Relaxed structures: P4/nmm HfSiS(001) on I41/a CaWO4(101)

8 cells of HfSiS(001) on 3 of CaWO4(101), with [100] along [11-1]; the film is strained by +3.4% and −4.9% in the plane and +0.9% along its normal. The learned potential PET-MAD placed the film on the substrate, for up to three pairs of terminations. DFT then relaxed up to 6 Å on each side of the interface, with the rest of the substrate held and the rest of the film rigid, and the same atoms of each slab alone.

The interface (24 Ca, 32 Hf, 96 O, 32 S, 32 Si and 24 W atoms), relaxed in r2SCAN+rVV10:
240
Lattice="-2.6108 6.2051 0 -13.0542 -6.2051 0 0 0 48" pbc="T T F"
O -11.525 -0.638 6.651
O -6.303 -0.638 6.651
O -3.692 5.567 6.651
O -9.79 -2.88 7.081
Ca -12.992 1.134 7.071
Ca -7.77 1.134 7.071
Ca -2.549 1.134 7.071
O -7.179 3.325 7.081
O -1.957 3.325 7.081
O -12.318 -3.765 7.57
O -9.708 2.44 7.57
O -4.486 2.44 7.57
W -10.482 -1.44 7.84
W -5.26 -1.44 7.84
W -2.649 4.766 7.84
O -14.315 -0.343 8.178
O -9.094 -0.343 8.178
O -3.872 -0.343 8.178
O -11.675 0.955 8.902
O -6.453 0.955 8.902
O -1.232 0.955 8.902
W -13.03 -3.996 9.168
W -10.42 2.209 9.168
W -5.198 2.209 9.168
O -11.336 -1.834 9.388
O -6.115 -1.834 9.388
O -3.504 4.371 9.388
O -13.896 -2.603 9.89
O -8.674 -2.603 9.89
O -6.063 3.603 9.89
O -11.735 -4.568 10.265
Ca -13.057 -0.41 10.331
Ca -7.835 -0.41 10.331
Ca -2.614 -0.41 10.331
O -9.124 1.637 10.265
O -3.903 1.637 10.265
Ca -10.445 -2.925 11.491
Ca -7.834 3.281 11.491
Ca -2.612 3.281 11.491
O -11.699 1.261 11.568
O -6.477 1.261 11.568
O -1.256 1.261 11.568
O -14.847 -0.705 11.971
O -9.625 -0.705 11.971
O -4.404 -0.705 11.971
O -12.236 -1.484 12.333
O -7.014 -1.484 12.333
O -4.403 4.721 12.333
W -13.054 -5.493 12.703
W -10.443 0.712 12.703
W -5.222 0.712 12.703
O -11.795 -4.261 13.034
O -9.184 1.944 13.034
O -3.962 1.944 13.034
O -14.314 -3.072 13.556
O -9.092 -3.072 13.556
O -6.481 3.133 13.556
W -13.054 -1.841 13.887
W -7.832 -1.841 13.887
W -5.222 4.364 13.887
O -11.262 0.355 14.257
O -6.04 0.355 14.257
O -0.818 0.355 14.257
O -13.872 -0.424 14.618
O -8.651 -0.424 14.618
O -3.429 -0.424 14.618
O -11.795 -2.384 15.041
O -6.573 -2.384 15.041
O -3.962 3.821 15.041
Ca -10.443 -4.394 15.071
Ca -7.832 1.811 15.071
Ca -2.611 1.811 15.071
O -14.314 -2.753 16.286
O -9.092 -2.753 16.286
Ca -10.443 -0.742 16.255
Ca -5.222 -0.742 16.255
O -6.481 3.452 16.286
Ca -2.611 5.463 16.255
O -12.236 -4.713 16.709
O -9.625 1.492 16.709
O -4.404 1.492 16.709
O -12.236 0.713 17.07
O -7.014 0.713 17.07
O -1.793 0.713 17.07
W -13.054 -3.296 17.44
W -7.832 -3.296 17.44
W -5.222 2.909 17.44
O -11.795 -2.064 17.77
O -6.573 -2.064 17.77
O -3.962 4.141 17.77
O -14.314 -0.875 18.293
O -9.092 -0.875 18.293
O -3.87 -0.875 18.293
W -13.054 0.356 18.624
W -7.832 0.356 18.624
W -2.611 0.356 18.624
O -13.872 -3.653 18.994
O -8.651 -3.653 18.994
O -6.04 2.552 18.994
O -11.262 -4.432 19.355
O -8.651 1.773 19.355
O -3.429 1.773 19.355
Ca -10.45 -2.207 19.828
Ca -5.211 -2.215 19.842
O -11.806 -0.192 19.777
O -6.575 -0.202 19.758
O -1.355 -0.19 19.765
Ca -2.605 4.013 19.805
Ca -13.04 -4.696 20.988
O -9.151 -0.58 21.027
O -14.34 -0.507 21.045
Ca -10.443 1.466 20.99
Ca -5.218 1.459 20.973
O -3.89 -0.583 21.07
O -4.367 3.662 21.418
O -6.972 -2.556 21.451
O -12.208 -2.499 21.466
O -1.754 2.922 21.772
O -9.54 -3.286 21.939
O -6.928 2.852 21.954
W -7.867 -1.162 22.138
W -13.066 -1.087 22.166
W -2.579 -1.129 22.166
O -6.604 0.08 22.399
O -1.36 0.166 22.411
O -11.819 0.168 22.493
O -9.194 1.368 23.097
O -3.983 1.421 23.095
O -11.721 -4.769 23.228
W -2.654 2.62 23.307
W -10.346 -3.647 23.518
W -7.786 2.414 23.479
O -13.851 -1.376 23.717
O -8.561 -1.401 23.743
O -3.334 -1.373 23.742
O -3.385 4.079 24.006
O -11.084 -2.209 24.231
Ca -5.238 -0.15 24.221
O -5.816 -2.375 24.328
Ca -10.479 -0.019 24.341
Ca -0.105 0.027 24.297
O -1.547 1.941 24.495
O -9.254 -4.364 24.737
O -6.784 1.536 24.652
S -9.144 1.036 27.04
S -11.116 -3.617 27.128
S -7.818 -2.018 27.076
S -12.363 -0.501 27.066
S -4.541 -0.448 27.083
S -5.811 2.666 27.13
S -2.554 4.187 27.099
S -1.248 1.009 27.157
Hf -11.412 1.846 28.048
Hf -13.346 -2.819 28.103
Hf -10.094 -1.279 28.107
Hf -14.639 0.287 28.14
Hf -6.841 0.301 28.083
Hf -3.555 1.86 28.105
Hf -8.139 3.399 28.061
Hf -4.849 4.935 28.114
Si -9.432 -2.819 30.242
Si -11.716 -2.036 30.222
Si -6.173 -1.261 30.229
Si -8.457 -0.485 30.212
Si -10.741 0.296 30.233
Si -2.909 0.29 30.249
Si -13.018 1.064 30.221
Si -5.197 1.067 30.212
Si -7.483 1.847 30.232
Si -9.764 2.617 30.197
Si -1.927 2.614 30.22
Si -6.501 4.168 30.21
Si -3.232 5.717 30.233
Si -12.698 -4.364 30.264
Si -13.996 -1.267 30.26
Si -4.212 3.392 30.258
Hf -11.066 -3.588 32.384
Hf -7.803 -2.037 32.384
Hf -12.372 -0.486 32.384
Hf -4.539 -0.486 32.384
Hf -9.108 1.065 32.384
Hf -1.276 1.065 32.384
Hf -5.845 2.617 32.384
Hf -2.581 4.168 32.384
S -13.35 -2.813 33.289
S -10.087 -1.262 33.289
S -14.656 0.289 33.289
S -6.823 0.29 33.289
S -11.392 1.841 33.289
S -3.559 1.841 33.289
S -8.128 3.392 33.289
S -4.865 4.943 33.289
S -11.065 -3.59 35.24
S -7.801 -2.039 35.24
S -12.37 -0.488 35.24
S -4.538 -0.488 35.24
S -9.107 1.063 35.24
S -1.274 1.063 35.24
S -5.843 2.615 35.24
S -2.58 4.166 35.24
Hf -13.35 -2.816 36.146
Hf -10.087 -1.265 36.146
Hf -14.656 0.287 36.146
Hf -6.823 0.286 36.146
Hf -11.392 1.838 36.146
Hf -3.56 1.838 36.146
Hf -8.129 3.389 36.146
Hf -4.865 4.94 36.146
Si -12.7 -4.367 38.295
Si -9.437 -2.815 38.295
Si -11.721 -2.037 38.265
Si -14.006 -1.264 38.295
Si -6.173 -1.264 38.295
Si -8.458 -0.486 38.265
Si -10.742 0.287 38.295
Si -2.909 0.287 38.295
Si -13.027 1.066 38.265
Si -5.194 1.065 38.265
Si -7.479 1.839 38.295
Si -9.763 2.617 38.265
Si -1.931 2.617 38.265
Si -4.215 3.39 38.295
Si -6.5 4.168 38.265
Si -3.236 5.719 38.265
Hf -11.067 -3.589 40.407
Hf -7.803 -2.037 40.407
Hf -12.372 -0.486 40.407
Hf -4.54 -0.486 40.407
Hf -9.109 1.065 40.407
Hf -1.276 1.065 40.407
Hf -5.845 2.616 40.407
Hf -2.582 4.168 40.407
S -13.351 -2.813 41.399
S -10.087 -1.262 41.399
S -14.656 0.289 41.399
S -6.824 0.289 41.399
S -11.393 1.841 41.399
S -3.56 1.841 41.399
S -8.129 3.392 41.399
S -4.866 4.943 41.399

The strained slab of P4/nmm HfSiS(001) alone (32 Hf, 32 S and 32 Si atoms), relaxed in r2SCAN+rVV10:
96
Lattice="-2.6108 6.2051 0 -13.0542 -6.2051 0 0 0 28" pbc="T T F"
S -11.059 -3.592 6.821
S -7.796 -2.041 6.821
S -12.365 -0.49 6.822
S -4.532 -0.49 6.822
S -9.101 1.061 6.822
S -1.269 1.061 6.822
S -5.838 2.613 6.822
S -2.574 4.164 6.822
Hf -13.344 -2.816 7.832
Hf -10.08 -1.265 7.832
Hf -14.649 0.286 7.832
Hf -6.817 0.286 7.832
Hf -11.386 1.837 7.832
Hf -3.553 1.837 7.832
Hf -8.122 3.389 7.832
Hf -4.859 4.94 7.832
Si -12.691 -4.368 9.983
Si -9.428 -2.817 9.983
Si -11.712 -2.042 9.952
Si -13.996 -1.265 9.983
Si -6.164 -1.265 9.983
Si -8.448 -0.49 9.952
Si -10.733 0.286 9.983
Si -2.9 0.286 9.983
Si -13.018 1.061 9.952
Si -5.185 1.061 9.952
Si -7.469 1.837 9.983
Si -9.754 2.612 9.952
Si -1.921 2.612 9.952
Si -4.206 3.388 9.983
Si -6.49 4.163 9.952
Si -3.227 5.715 9.952
Hf -11.059 -3.593 12.119
Hf -7.795 -2.042 12.119
Hf -12.364 -0.491 12.119
Hf -4.532 -0.491 12.119
Hf -9.101 1.061 12.119
Hf -1.268 1.061 12.119
Hf -5.837 2.612 12.119
Hf -2.574 4.163 12.119
S -13.343 -2.818 13.025
S -10.079 -1.266 13.025
S -14.648 0.285 13.025
S -6.816 0.285 13.025
S -11.385 1.836 13.025
S -3.552 1.836 13.025
S -8.121 3.388 13.025
S -4.858 4.939 13.025
S -11.058 -3.595 14.975
S -7.794 -2.044 14.975
S -12.363 -0.492 14.975
S -4.531 -0.492 14.975
S -9.1 1.059 14.975
S -1.267 1.059 14.975
S -5.836 2.61 14.975
S -2.572 4.162 14.975
Hf -13.343 -2.821 15.881
Hf -10.079 -1.269 15.881
Hf -14.649 0.282 15.881
Hf -6.816 0.282 15.881
Hf -11.385 1.833 15.881
Hf -3.552 1.833 15.881
Hf -8.121 3.385 15.881
Hf -4.858 4.936 15.881
Si -12.693 -4.371 18.031
Si -9.429 -2.82 18.031
Si -11.714 -2.042 18.001
Si -13.998 -1.269 18.031
Si -6.166 -1.269 18.031
Si -8.45 -0.49 18.001
Si -10.735 0.283 18.031
Si -2.902 0.283 18.031
Si -13.02 1.061 18.001
Si -5.187 1.061 18.001
Si -7.471 1.834 18.031
Si -9.756 2.612 18.001
Si -1.923 2.612 18.001
Si -4.208 3.385 18.031
Si -6.492 4.163 18.001
Si -3.229 5.715 18.001
Hf -11.06 -3.593 20.142
Hf -7.796 -2.042 20.142
Hf -12.365 -0.491 20.142
Hf -4.533 -0.491 20.142
Hf -9.101 1.061 20.142
Hf -1.269 1.06 20.142
Hf -5.838 2.612 20.142
Hf -2.574 4.163 20.142
S -13.344 -2.818 21.134
S -10.08 -1.267 21.134
S -14.649 0.285 21.134
S -6.816 0.285 21.134
S -11.385 1.836 21.134
S -3.553 1.836 21.134
S -8.122 3.387 21.134
S -4.858 4.939 21.134
